Relaxed structures from a DFT study of the gas-phase reaction HfCp2Cl2 + cyclo[NHSiH2NHSiH2] → Hf(cyclo[NSiH2NHSiH2])Cp2Cl + HCl; second reactant: a molecular model of a silazane ring of two Si, surface modeled: silicon nitride

They can include metastable forms and fragments. Learned potentials proposed many of the starting structures.

The products' complex (10 C, 2 Cl, 16 H, 1 Hf, 2 N and 2 Si atoms, singlet), relaxed in ωB97X-D3(BJ):
33
pbc="F F F"
Hf 0.508 0.493 0.206
C -1.504 0.667 1.726
H -2.437 0.186 1.436
C -0.466 0.042 2.461
H -0.481 -0.984 2.826
C 0.559 1.005 2.664
H 1.477 0.85 3.226
C 0.174 2.2 2.016
H 0.759 3.117 1.951
C -1.104 1.99 1.431
H -1.659 2.718 0.842
C 2.234 -0.647 -1.239
H 2.174 -0.519 -2.319
C 2.952 0.194 -0.351
H 3.517 1.081 -0.633
C 2.764 -0.292 0.961
H 3.204 0.128 1.863
C 1.923 -1.44 0.889
H 1.591 -2.057 1.723
C 1.619 -1.668 -0.474
H 0.995 -2.476 -0.851
Cl -1.587 -2.882 0.611
Cl 0.858 2.458 -1.153
N -0.994 -0.348 -0.995
H -1.336 -1.78 -0.117
Si -2.594 0.286 -1.327
H -2.74 1.757 -1.183
H -3.657 -0.35 -0.504
N -2.461 -0.291 -2.949
H -3.027 -0.189 -3.771
Si -0.845 -0.834 -2.672
H 0.187 -0.121 -3.466
H -0.603 -2.293 -2.831
